Relaxed structures from a DFT study of interstitial B at the Σ5 (310)[001] symmetric tilt grain boundary in fluorite NiSi2

They can include metastable forms and reference structures, such as a clean host or a free molecule. Learned potentials proposed many of the starting structures, and made any amorphous part.

A periodic cell (1 B, 56 Ni and 112 Si atoms), relaxed in r2SCAN with the first 26 atoms held:
169
Lattice="5.3861 8.5162 0 -5.3861 8.5162 0 0 0 24.5604" pbc="T T T"
Ni -2.555 5.174 0.981
Ni 2.831 5.174 0.981
Si -3.897 9 1.099
Si 1.489 9.001 1.099
Si -1.43 9.138 1.162
Si 3.956 9.138 1.162
Ni 0.074 2.162 1.95
Ni 0.074 10.678 1.95
Ni -0.148 6.167 22.592
Ni -0.148 14.683 22.592
Si -3.992 10.443 22.722
Si 1.394 10.443 22.722
Si -1.388 10.543 22.737
Si 3.998 10.544 22.737
Si -1.474 4.523 23.595
Si -1.474 13.039 23.595
Si 1.407 4.787 23.678
Ni -2.56 8.873 23.684
Ni 2.826 8.874 23.684
Si 1.407 13.303 23.678
Ni -4.142 7.049 24.383
Si -1.248 7.027 24.362
Ni 1.244 7.049 24.383
Si 4.138 7.027 24.362
Si 0.133 2.947 24.469
Si 0.133 11.463 24.469
Si -3.949 6.649 2.027
Si 1.434 6.645 2.03
Si -1.297 6.66 2.139
Si 4.086 6.665 2.136
Si -1.292 3.988 2.631
Si 1.469 3.995 2.636
Si -1.292 12.505 2.632
Si 1.469 12.511 2.637
Ni -2.602 8.312 3.021
Ni 2.778 8.312 3.019
Ni 0.086 14.237 3.637
Ni 0.085 5.714 3.651
Si -3.974 10.011 3.687
Si -1.243 10.018 3.717
Si 1.411 10.011 3.688
Si 4.141 10.017 3.714
Ni -2.615 11.717 4.502
Ni 2.775 11.716 4.502
Si -3.979 7.411 4.579
Si -1.239 7.43 4.624
Si 1.406 7.413 4.581
Si 4.142 7.427 4.62
Si -1.271 4.868 5.321
Si 1.43 4.865 5.322
Si -1.273 13.392 5.304
Si 1.433 13.388 5.304
Ni 0.098 0.613 5.425
Ni 0.102 9.135 5.434
Si -1.274 2.306 6.207
Si 1.455 2.308 6.213
Si -1.28 10.825 6.206
Si 1.466 10.826 6.215
Ni -2.622 6.548 6.256
Ni 2.76 6.551 6.256
Ni 0.077 4.005 6.999
Ni 0.078 12.538 6.968
Si -3.963 8.254 7.103
Si -1.266 8.259 7.101
Si 1.429 8.258 7.111
Si 4.128 8.254 7.102
Si -1.265 5.671 7.905
Si 1.4 5.681 7.903
Ni -2.592 9.932 7.929
Ni 2.818 9.931 7.939
Si -1.269 14.189 7.903
Si 1.414 14.188 7.907
Si -1.22 3.128 8.745
Si 1.436 3.133 8.695
Si -1.247 11.669 8.692
Si 1.457 11.673 8.651
Ni 0.04 7.385 8.758
Ni 0.053 15.887 8.758
Ni 2.762 4.8 9.545
Ni -2.597 4.793 9.559
Si -3.966 9.046 9.61
Si 1.418 9.061 9.608
Si -1.304 9.129 9.79
Si 4.101 9.111 9.808
Ni 0.177 10.887 10.273
Ni 0.196 2.316 10.378
Si -3.996 6.474 10.45
Si 1.376 6.483 10.444
Si -1.357 6.557 10.431
Si 4.016 6.551 10.419
Si 1.485 4.016 11.338
Si 1.478 12.525 11.333
Si -1.398 3.75 11.389
Ni -2.777 8.068 11.43
Ni 2.603 8.077 11.4
Si -1.408 12.274 11.354
Si 1.518 10.11 11.94
Si -3.807 10.079 12.007
Ni -1.414 10.063 11.986
Ni 3.902 10.054 12.03
Si -0.103 5.567 12.209
Si -0.117 14.083 12.194
B 0.122 9.406 13.223
Ni -2.768 11.88 13.32
Ni 2.57 11.89 13.31
Si -3.977 7.952 13.427
Si -1.411 7.968 13.387
Si 3.873 8.067 13.378
Si 1.368 7.804 13.47
Ni -0.073 14.895 14.225
Ni -0.069 6.204 14.293
Si -1.353 10.4 14.333
Si 3.974 10.365 14.285
Si -4.113 10.344 14.366
Si 1.294 10.43 14.5
Si -1.448 13.064 14.942
Si 1.292 13.06 14.922
Si -1.462 4.462 14.964
Si 1.319 4.458 14.961
Ni -2.713 8.734 15.256
Ni 2.618 8.729 15.307
Ni -0.071 2.738 15.948
Si -4.107 7.031 15.974
Si -1.394 7.008 15.969
Si 1.251 7.017 15.987
Si 3.98 7.025 15.973
Ni -0.088 11.398 16.012
Ni -2.769 5.32 16.791
Ni 2.612 5.328 16.797
Si -4.108 9.578 16.886
Si -1.388 9.642 16.86
Si 1.245 9.625 16.899
Si 3.994 9.594 16.878
Si -1.425 3.635 17.586
Si 1.281 3.634 17.593
Ni -0.092 7.916 17.707
Si -1.442 12.183 17.652
Si 1.289 12.181 17.654
Ni -0.069 16.397 17.712
Si -1.444 6.211 18.49
Si 1.275 6.217 18.49
Ni -2.759 10.474 18.544
Ni 2.633 10.478 18.543
Si -1.444 14.717 18.498
Si 1.286 14.708 18.498
Ni -0.078 4.499 19.262
Ni -0.079 13.024 19.315
Si -4.111 8.768 19.387
Si -1.418 8.771 19.396
Si 1.269 8.769 19.388
Si 3.976 8.769 19.386
Si -1.393 2.828 20.198
Si 1.265 2.835 20.191
Ni -2.793 7.083 20.207
Ni 2.588 7.089 20.204
Si -1.4 11.341 20.2
Si 1.271 11.351 20.199
Si -1.436 5.361 20.966
Si 1.25 5.358 20.989
Si -1.447 13.886 20.981
Si 1.258 13.878 21.008
Ni -0.038 1.124 21.052
Ni -0.038 9.644 21.054
Ni -2.778 12.219 21.836
Ni 2.618 12.218 21.837
Si -1.412 7.947 21.879
Si 3.972 7.945 21.878
Si -4.077 7.907 22.084
Si 1.31 7.911 22.087

A periodic cell (1 B, 56 Ni and 112 Si atoms), relaxed in r2SCAN with the first 26 atoms held:
169
Lattice="5.3861 8.5162 0 -5.3861 8.5162 0 0 0 24.5604" pbc="T T T"
Ni -2.555 5.174 0.981
Ni 2.831 5.174 0.981
Si -3.897 9 1.099
Si 1.489 9.001 1.099
Si -1.43 9.138 1.162
Si 3.956 9.138 1.162
Ni 0.074 2.162 1.95
Ni 0.074 10.678 1.95
Ni -0.148 6.167 22.592
Ni -0.148 14.683 22.592
Si -3.992 10.443 22.722
Si 1.394 10.443 22.722
Si -1.388 10.543 22.737
Si 3.998 10.544 22.737
Si -1.474 4.523 23.595
Si -1.474 13.039 23.595
Si 1.407 4.787 23.678
Ni -2.56 8.873 23.684
Ni 2.826 8.874 23.684
Si 1.407 13.303 23.678
Ni -4.142 7.049 24.383
Si -1.248 7.027 24.362
Ni 1.244 7.049 24.383
Si 4.138 7.027 24.362
Si 0.133 2.947 24.469
Si 0.133 11.463 24.469
Si -3.949 6.652 2.029
Si 1.434 6.651 2.029
Si -1.304 6.67 2.139
Si 4.085 6.669 2.139
Si -1.291 3.998 2.629
Si 1.464 4.006 2.632
Si -1.291 12.517 2.628
Si 1.465 12.522 2.635
Ni -2.607 8.322 3.023
Ni 2.779 8.322 3.019
Ni 0.08 5.729 3.647
Ni 0.085 14.249 3.649
Si -3.971 10.029 3.685
Si -1.252 10.036 3.713
Si 1.414 10.027 3.686
Si 4.135 10.036 3.712
Ni -2.618 11.745 4.494
Ni 2.77 11.741 4.499
Si -3.984 7.434 4.584
Si -1.242 7.447 4.627
Si 1.398 7.431 4.577
Si 4.145 7.452 4.622
Si -1.28 4.899 5.319
Si 1.425 4.893 5.32
Si -1.279 13.414 5.315
Si 1.433 13.413 5.319
Ni 0.1 0.648 5.426
Ni 0.098 9.157 5.427
Si -1.276 2.344 6.202
Si 1.452 2.353 6.206
Si -1.273 10.862 6.192
Si 1.451 10.86 6.206
Ni -2.628 6.583 6.272
Ni 2.752 6.578 6.253
Ni 0.067 4.052 7.003
Ni 0.076 12.563 6.988
Si -3.956 8.305 7.106
Si -1.268 8.301 7.101
Si 1.429 8.295 7.106
Si 4.108 8.297 7.085
Si -1.271 5.722 7.928
Si 1.391 5.729 7.912
Ni -2.571 10.001 7.913
Ni 2.804 9.981 7.914
Si -1.276 14.223 7.899
Si 1.397 14.236 7.92
Si -1.249 3.187 8.727
Si 1.437 3.185 8.686
Si -1.246 11.726 8.724
Si 1.447 11.702 8.673
Ni 0.024 15.951 8.742
Ni 0.046 7.447 8.765
Ni -2.618 4.837 9.59
Ni 2.749 4.854 9.559
Si -3.966 9.122 9.564
Si 1.417 9.151 9.6
Si -1.29 9.183 9.781
Si 4.072 9.171 9.797
Ni 0.16 2.361 10.318
Ni 0.178 10.951 10.343
Si -4.029 6.543 10.422
Si -1.366 6.611 10.421
Si 3.94 6.682 10.378
Si 1.359 6.532 10.464
Si 1.478 3.977 11.336
Ni -2.794 8.195 11.33
Si -1.371 3.725 11.395
Ni 2.534 8.224 11.398
Si -1.444 12.246 11.377
Si 1.511 12.595 11.374
Si -4.1 9.96 12.089
Ni -1.251 10.01 12.081
Si 1.181 10.005 12.117
Ni 4.214 9.966 12.136
Si -0.318 14.123 12.126
Si -0.115 5.569 12.192
B 1.48 13.734 13.19
Si -3.602 7.245 13.265
Si -1.359 8.049 13.332
Ni -2.782 11.875 13.283
Ni 2.609 11.939 13.332
Si 3.941 8.012 13.358
Si 1.486 7.876 13.451
Ni -0.002 6.334 14.243
Ni -0.122 14.782 14.23
Si -1.44 10.344 14.309
Si 3.98 10.388 14.333
Si 1.351 10.35 14.438
Si -4.059 10.351 14.404
Si 1.325 4.484 14.927
Si -1.386 4.504 14.985
Si -1.484 12.987 14.973
Si 1.277 12.944 15.078
Ni -2.78 8.616 15.225
Ni 2.65 8.704 15.31
Ni -0.081 11.252 15.943
Ni -0.034 2.769 15.96
Si -4.157 6.994 16.004
Si -1.387 6.974 15.97
Si 1.279 6.998 16.016
Si 3.988 6.985 15.979
Ni -2.783 5.27 16.791
Ni 2.619 5.282 16.808
Si -1.421 9.546 16.834
Si -4.115 9.54 16.867
Si 1.261 9.554 16.915
Si 4.009 9.599 16.879
Si -1.412 3.611 17.613
Si 1.286 3.614 17.632
Si -1.426 12.123 17.612
Ni -0.094 7.867 17.722
Si 1.277 12.101 17.651
Ni -0.089 16.386 17.721
Si -1.458 6.177 18.497
Si 1.284 6.177 18.501
Ni -2.75 10.432 18.527
Si -1.45 14.694 18.507
Si 1.284 14.696 18.502
Ni 2.638 10.445 18.558
Ni -0.082 4.482 19.287
Ni -0.077 12.99 19.285
Si -4.117 8.747 19.391
Si -1.412 8.746 19.4
Si 1.266 8.743 19.396
Si 3.976 8.746 19.401
Si -1.399 2.811 20.206
Si 1.275 2.814 20.183
Ni -2.8 7.068 20.213
Ni 2.588 7.068 20.215
Si -1.401 11.316 20.192
Si 1.277 11.334 20.206
Si 1.248 5.345 21
Si -1.438 5.354 20.976
Si -1.436 13.867 20.972
Si 1.249 13.86 21
Ni -0.034 1.119 21.056
Ni -0.036 9.634 21.058
Ni -2.771 12.209 21.829
Ni 2.614 12.215 21.843
Si -1.417 7.939 21.879
Si 3.97 7.941 21.881
Si -4.074 7.906 22.087
Si 1.313 7.902 22.087

A periodic cell (1 B, 56 Ni and 112 Si atoms), relaxed in r2SCAN with the first 26 atoms held:
169
Lattice="5.3861 8.5162 0 -5.3861 8.5162 0 0 0 24.5604" pbc="T T T"
Ni -2.555 5.174 0.981
Ni 2.831 5.174 0.981
Si -3.897 9 1.099
Si 1.489 9.001 1.099
Si -1.43 9.138 1.162
Si 3.956 9.138 1.162
Ni 0.074 2.162 1.95
Ni 0.074 10.678 1.95
Ni -0.148 6.167 22.592
Ni -0.148 14.683 22.592
Si -3.992 10.443 22.722
Si 1.394 10.443 22.722
Si -1.388 10.543 22.737
Si 3.998 10.544 22.737
Si -1.474 4.523 23.595
Si -1.474 13.039 23.595
Si 1.407 4.787 23.678
Ni -2.56 8.873 23.684
Ni 2.826 8.874 23.684
Si 1.407 13.303 23.678
Ni -4.142 7.049 24.383
Si -1.248 7.027 24.362
Ni 1.244 7.049 24.383
Si 4.138 7.027 24.362
Si 0.133 2.947 24.469
Si 0.133 11.463 24.469
Si -3.955 6.643 2.034
Si 1.434 6.648 2.027
Si -1.301 6.668 2.14
Si 4.089 6.659 2.144
Si -1.294 3.994 2.636
Si 1.468 4.002 2.632
Si -1.292 12.51 2.628
Si 1.465 12.516 2.638
Ni -2.617 8.319 3.025
Ni 2.78 8.316 3.015
Ni 0.09 5.724 3.648
Si -3.981 10.025 3.694
Si -1.251 10.03 3.712
Si 1.413 10.019 3.687
Si 4.132 10.029 3.714
Ni 0.084 14.229 3.666
Ni -2.612 11.742 4.5
Ni 2.764 11.729 4.504
Si -3.994 7.426 4.588
Si -1.242 7.433 4.614
Si 1.41 7.424 4.581
Si 4.142 7.44 4.622
Si -1.275 4.881 5.311
Si 1.43 4.888 5.325
Si -1.269 13.399 5.346
Si 1.425 13.388 5.346
Ni 0.074 0.636 5.439
Ni 0.097 9.143 5.423
Si -1.309 2.324 6.224
Si 1.45 2.33 6.196
Si -1.269 10.85 6.19
Si 1.445 10.847 6.219
Ni -2.624 6.561 6.253
Ni 2.774 6.582 6.268
Ni 0.065 4.016 6.992
Ni 0.077 12.527 7.048
Si -3.954 8.279 7.087
Si -1.264 8.263 7.076
Si 1.418 8.277 7.104
Si 4.109 8.305 7.132
Si -1.289 5.67 7.912
Si 1.404 5.687 7.889
Ni -2.571 9.968 7.889
Si -1.253 14.225 7.914
Si 1.415 14.216 7.92
Ni 2.742 9.983 7.975
Si -1.266 3.181 8.734
Si 1.437 3.159 8.668
Ni 0.043 7.364 8.738
Si -1.251 11.663 8.762
Si 1.376 11.678 8.802
Ni 0.089 15.938 8.757
Ni 2.764 4.823 9.542
Ni -2.634 4.849 9.606
Si -3.94 9.123 9.583
Si -1.271 9.106 9.641
Si 1.37 9.074 9.625
Si 4.097 9.135 9.765
Ni 0.162 2.346 10.313
Si 1.386 6.504 10.441
Si 4.027 6.597 10.39
Si -3.92 6.639 10.484
Si -1.346 6.626 10.472
Ni 0.012 10.778 10.529
Si 1.421 4.033 11.287
Si -1.396 3.754 11.391
Ni 2.628 8.115 11.361
Ni -2.585 8.402 11.407
Si -1.462 12.413 11.365
Si 1.479 12.546 11.364
Si 1.774 10.193 11.942
B -1.693 10.393 12.039
Ni 4.078 10.015 12.072
Si -4.073 10.062 12.07
Si -0.114 5.573 12.222
Si -0.057 14.178 12.159
Ni -0.162 9.378 12.759
Ni -2.814 11.828 13.211
Ni 2.63 11.894 13.34
Si 1.373 7.795 13.431
Si -3.9 7.919 13.418
Si 3.852 8.024 13.374
Si -1.497 7.755 13.526
Ni -0.054 14.898 14.215
Ni -0.047 6.163 14.323
Si 3.969 10.342 14.322
Si -1.416 10.381 14.303
Si -4.084 10.346 14.422
Si 1.229 10.345 14.351
Si -1.443 13.033 14.889
Si 1.304 13.039 14.917
Si -1.44 4.427 14.999
Si 1.325 4.426 14.964
Ni -2.736 8.738 15.308
Ni 2.586 8.718 15.283
Ni -0.085 11.34 15.933
Ni -0.061 2.707 15.974
Si -4.128 7.02 15.999
Si -1.383 6.998 16.001
Si 1.262 6.998 15.999
Si 3.979 7.022 15.962
Ni -2.766 5.312 16.787
Ni 2.635 5.296 16.773
Si -4.12 9.556 16.93
Si -1.379 9.628 16.879
Si 1.241 9.612 16.874
Si 3.972 9.568 16.872
Si -1.422 3.626 17.599
Si 1.293 3.62 17.607
Si -1.418 12.152 17.62
Si 1.276 12.158 17.607
Ni -0.079 7.898 17.718
Ni -0.094 16.379 17.725
Si -1.446 6.199 18.502
Si 1.292 6.195 18.482
Ni 2.625 10.472 18.533
Si -1.448 14.692 18.496
Si 1.284 14.698 18.5
Ni -2.747 10.465 18.557
Ni -0.07 4.494 19.265
Ni -0.071 12.999 19.292
Si -4.118 8.757 19.392
Si -1.41 8.76 19.403
Si 1.273 8.765 19.389
Si 3.966 8.763 19.39
Si -1.398 2.823 20.191
Si 1.272 2.831 20.196
Ni -2.797 7.079 20.209
Ni 2.59 7.077 20.203
Si -1.394 11.333 20.206
Si 1.275 11.34 20.197
Si -1.434 5.358 20.967
Si 1.252 5.353 20.993
Si -1.437 13.875 20.971
Si 1.252 13.869 21
Ni -0.041 1.126 21.051
Ni -0.033 9.636 21.06
Ni -2.772 12.219 21.839
Ni 2.618 12.217 21.836
Si -1.415 7.943 21.881
Si 3.97 7.943 21.877
Si -4.076 7.907 22.085
Si 1.313 7.904 22.084

A periodic cell (56 Ni and 112 Si atoms), relaxed in r2SCAN with the first 26 atoms held:
168
Lattice="5.3861 8.5162 0 -5.3861 8.5162 0 0 0 24.5604" pbc="T T T"
Ni -2.555 5.174 0.981
Ni 2.831 5.174 0.981
Si -3.897 9 1.099
Si 1.489 9.001 1.099
Si -1.43 9.138 1.162
Si 3.956 9.138 1.162
Ni 0.074 2.162 1.95
Ni 0.074 10.678 1.95
Ni -0.148 6.167 22.592
Ni -0.148 14.683 22.592
Si -3.992 10.443 22.722
Si 1.394 10.443 22.722
Si -1.388 10.543 22.737
Si 3.998 10.544 22.737
Si -1.474 4.523 23.595
Si -1.474 13.039 23.595
Si 1.407 4.787 23.678
Ni -2.56 8.873 23.684
Ni 2.826 8.874 23.684
Si 1.407 13.303 23.678
Ni -4.142 7.049 24.383
Si -1.248 7.027 24.362
Ni 1.244 7.049 24.383
Si 4.138 7.027 24.362
Si 0.133 2.947 24.469
Si 0.133 11.463 24.469
Si -3.947 6.647 2.031
Si 1.443 6.65 2.03
Si -1.289 6.659 2.139
Si 4.096 6.657 2.142
Si -1.285 3.993 2.631
Si 1.476 3.995 2.638
Si -1.285 12.507 2.632
Si 1.475 12.512 2.638
Ni -2.599 8.311 3.021
Ni 2.791 8.311 3.024
Ni 0.101 5.718 3.652
Si -3.963 10.018 3.688
Si -1.236 10.017 3.72
Si 1.423 10.016 3.687
Si 4.152 10.017 3.72
Ni 0.096 14.23 3.657
Ni -2.597 11.723 4.506
Ni 2.787 11.723 4.501
Si -3.966 7.412 4.586
Si -1.226 7.433 4.62
Si 1.423 7.412 4.588
Si 4.162 7.434 4.627
Si -1.254 4.873 5.319
Si 1.452 4.876 5.325
Si -1.254 13.387 5.333
Si 1.448 13.388 5.327
Ni 0.119 0.619 5.438
Ni 0.114 9.133 5.434
Si -1.262 2.315 6.205
Si -3.904 10.829 6.217
Si -1.253 10.834 6.212
Si 1.472 10.834 6.209
Ni -2.6 6.554 6.258
Ni 2.79 6.561 6.271
Ni 0.101 4.012 6.996
Ni 0.1 12.529 7.011
Si -3.923 8.271 7.11
Si -1.24 8.257 7.109
Si 1.443 8.259 7.109
Si 4.15 8.271 7.117
Si -1.245 5.677 7.911
Si 1.432 5.679 7.914
Ni -2.543 9.948 7.933
Ni 2.809 9.953 7.925
Si -1.23 14.201 7.92
Si 1.431 14.207 7.91
Si -1.241 3.167 8.711
Si 1.474 3.15 8.688
Si 1.451 11.671 8.706
Ni 0.069 7.37 8.77
Si -1.207 11.651 8.761
Ni 0.101 15.915 8.77
Ni -2.599 4.832 9.568
Ni 2.812 4.805 9.556
Si -3.905 9.102 9.623
Si 1.438 9.066 9.589
Si -1.237 9.113 9.81
Si 4.122 9.113 9.758
Ni 0.159 2.349 10.298
Si 4.054 6.563 10.42
Ni 0.172 10.84 10.39
Si 1.43 6.476 10.45
Si -3.937 6.553 10.471
Si -1.34 6.588 10.467
Si 1.528 3.965 11.308
Si 1.502 12.564 11.326
Si -1.378 3.766 11.384
Ni 2.65 8.111 11.371
Ni -2.703 8.222 11.438
Si -1.344 12.252 11.44
Si 1.71 10.151 11.919
Si -4.226 9.992 12.102
Ni 4.105 10.018 12.077
Si -0.054 5.548 12.203
Si -0.064 14.134 12.191
Ni -0.442 9.585 12.538
Si 1.257 7.945 13.329
Ni -2.796 11.866 13.262
Ni 2.597 11.889 13.294
Si 3.844 8.031 13.369
Si -3.965 7.927 13.451
Si -1.524 7.877 13.479
Ni -0.082 14.895 14.234
Ni -0.082 6.259 14.27
Si 1.126 10.385 14.279
Si 3.947 10.381 14.311
Si -4.067 10.376 14.422
Si -1.465 10.393 14.352
Si 1.295 4.493 14.944
Si -1.474 13.048 14.91
Si 1.28 13.044 14.919
Si -1.467 4.476 14.951
Ni 2.511 8.745 15.217
Ni -2.777 8.719 15.326
Ni -0.084 2.75 15.947
Si 3.919 7.047 15.939
Si -4.155 7.017 16.004
Si -1.41 7.009 15.984
Si 1.23 7.014 15.979
Ni -0.099 11.351 15.955
Ni -2.778 5.313 16.782
Ni 2.603 5.32 16.785
Si 3.927 9.594 16.826
Si -4.155 9.583 16.922
Si -1.403 9.636 16.87
Si 1.223 9.624 16.869
Si -1.436 3.638 17.597
Si 1.268 3.637 17.598
Si -1.443 12.175 17.62
Si 1.266 12.162 17.61
Ni -0.099 7.907 17.708
Ni -0.142 16.406 17.698
Si -1.461 6.205 18.491
Si 1.269 6.21 18.485
Si 3.915 6.194 18.495
Ni -2.764 10.479 18.547
Ni 2.618 10.473 18.53
Si 1.258 14.72 18.481
Ni -0.085 4.502 19.268
Ni -0.084 13.017 19.288
Si -4.141 8.768 19.374
Si -1.425 8.771 19.395
Si 1.261 8.77 19.379
Si 3.949 8.771 19.392
Si -1.406 2.825 20.186
Si 1.262 2.839 20.195
Ni -2.816 7.088 20.195
Ni 2.574 7.085 20.209
Si -1.404 11.342 20.199
Si 1.265 11.351 20.189
Si -1.447 5.368 20.965
Si 1.244 5.355 20.992
Si -1.447 13.884 20.972
Si 1.246 13.873 20.996
Ni -0.045 1.129 21.05
Ni -0.04 9.643 21.054
Ni -2.776 12.22 21.839
Ni 2.613 12.219 21.834
Si -1.422 7.944 21.873
Si 3.966 7.945 21.876
Si -4.081 7.91 22.084
Si 1.307 7.91 22.085

A periodic cell (1 B, 56 Ni and 112 Si atoms), relaxed in r2SCAN with the first 26 atoms held:
169
Lattice="5.3861 8.5162 0 -5.3861 8.5162 0 0 0 24.5604" pbc="T T T"
Ni -2.555 5.174 0.981
Ni 2.831 5.174 0.981
Si -3.897 9 1.099
Si 1.489 9.001 1.099
Si -1.43 9.138 1.162
Si 3.956 9.138 1.162
Ni 0.074 2.162 1.95
Ni 0.074 10.678 1.95
Ni -0.148 6.167 22.592
Ni -0.148 14.683 22.592
Si -3.992 10.443 22.722
Si 1.394 10.443 22.722
Si -1.388 10.543 22.737
Si 3.998 10.544 22.737
Si -1.474 4.523 23.595
Si -1.474 13.039 23.595
Si 1.407 4.787 23.678
Ni -2.56 8.873 23.684
Ni 2.826 8.874 23.684
Si 1.407 13.303 23.678
Ni -4.142 7.049 24.383
Si -1.248 7.027 24.362
Ni 1.244 7.049 24.383
Si 4.138 7.027 24.362
Si 0.133 2.947 24.469
Si 0.133 11.463 24.469
Si -3.954 6.644 2.029
Si 1.429 6.64 2.033
Si -1.296 6.656 2.141
Si 4.087 6.661 2.137
Si -1.296 3.985 2.632
Si 1.467 3.994 2.637
Si -1.297 12.503 2.629
Si 1.469 12.51 2.64
Ni -2.603 8.309 3.021
Ni 2.776 8.309 3.019
Ni 0.079 14.229 3.647
Ni 0.079 5.705 3.662
Si -3.976 10.008 3.687
Si -1.244 10.017 3.716
Si 1.41 10.009 3.689
Si 4.138 10.016 3.715
Ni -2.617 11.717 4.499
Ni 2.772 11.714 4.506
Si -3.985 7.407 4.576
Si -1.245 7.425 4.627
Si 1.401 7.407 4.58
Si 4.137 7.423 4.622
Si -1.274 4.859 5.338
Si 1.423 4.855 5.333
Si -1.274 13.383 5.317
Si 1.424 13.378 5.314
Ni 0.096 0.611 5.424
Ni 0.102 9.131 5.436
Si -1.278 2.301 6.211
Si 1.453 2.308 6.208
Si -1.283 10.822 6.2
Si 1.466 10.821 6.22
Ni -2.638 6.544 6.255
Ni 2.751 6.545 6.256
Ni 0.076 3.988 7.028
Ni 0.076 12.518 6.994
Si 4.119 8.247 7.09
Si -3.971 8.251 7.105
Si -1.282 8.257 7.091
Si 1.423 8.256 7.114
Si -1.279 5.663 7.901
Si 1.394 5.676 7.905
Ni -2.594 9.94 7.913
Ni 2.823 9.933 7.948
Si -1.278 14.18 7.902
Si 1.407 14.178 7.908
Si 1.434 3.115 8.73
Ni 0.012 7.384 8.747
Si -1.248 11.655 8.711
Si 1.446 11.652 8.687
Si -1.207 3.119 8.783
Ni 0.032 15.879 8.755
Ni -2.598 4.786 9.562
Ni 2.758 4.8 9.558
Si -3.962 9.041 9.582
Si 1.384 9.063 9.589
Si -1.32 9.142 9.793
Si 4.058 9.094 9.796
Ni 0.163 10.852 10.333
Si -3.976 6.482 10.431
Si 1.338 6.475 10.418
Si -1.369 6.564 10.433
Si 3.988 6.569 10.432
Ni 0.223 2.287 10.455
Si -1.347 12.334 11.344
Si 1.453 12.524 11.317
Si -1.423 3.722 11.396
Si 1.528 4.054 11.359
Ni -2.783 8.141 11.375
Ni 2.495 8.08 11.396
Ni 3.879 9.966 12.039
Ni -1.444 10.131 12.05
Si 1.368 10.039 12.051
Si -0.13 5.54 12.209
Si -4.793 9.346 12.247
B -3.41 10.73 12.154
Si -0.075 14.153 12.192
Ni 2.547 11.87 13.274
Si 1.372 7.919 13.445
Si 3.836 7.951 13.369
Si -1.457 8.091 13.364
Ni -2.631 12.088 13.384
Si -3.837 7.685 13.502
Ni -0.083 6.36 14.241
Si -1.38 10.4 14.313
Si 3.955 10.397 14.289
Si -3.986 10.473 14.284
Ni -0.048 14.833 14.273
Si 1.281 10.358 14.411
Si -1.466 4.537 14.909
Si 1.301 13.014 14.943
Si 1.339 4.581 14.954
Si -1.38 13.077 15.027
Ni 2.633 8.725 15.285
Ni -2.759 8.784 15.275
Ni -0.047 2.816 15.862
Si -1.412 7.049 15.975
Si 1.258 7.025 15.999
Si 3.996 7.036 15.987
Si -4.121 7.07 16.009
Ni -0.055 11.297 15.973
Ni -2.776 5.335 16.773
Ni 2.632 5.343 16.821
Si 4.011 9.639 16.84
Si -4.133 9.63 16.87
Si -1.394 9.622 16.875
Si 1.269 9.595 16.909
Si 1.284 3.649 17.584
Si -1.409 3.658 17.563
Si -1.422 12.166 17.611
Si 1.297 12.168 17.619
Ni -0.087 7.898 17.716
Ni -0.083 16.434 17.715
Si -1.449 6.203 18.49
Si 1.284 6.213 18.506
Ni -2.759 10.486 18.54
Ni 2.657 10.489 18.531
Si -1.442 14.741 18.515
Si 1.282 14.728 18.491
Ni -0.075 4.495 19.26
Ni -0.074 13.023 19.278
Si -4.111 8.779 19.386
Si -1.42 8.777 19.391
Si 1.279 8.78 19.382
Si 3.975 8.778 19.398
Si -1.388 2.829 20.197
Si 1.271 2.837 20.192
Ni -2.797 7.088 20.204
Ni 2.588 7.099 20.219
Si -1.399 11.35 20.197
Si 1.28 11.358 20.184
Si -1.436 5.364 20.962
Si 1.251 5.36 20.99
Ni -0.034 9.652 21.046
Si -1.44 13.883 20.971
Si 1.256 13.876 20.999
Ni -0.033 1.128 21.059
Ni -2.774 12.223 21.838
Ni 2.617 12.22 21.836
Si -1.411 7.95 21.876
Si 3.975 7.95 21.883
Si -4.074 7.908 22.084
Si 1.31 7.912 22.089
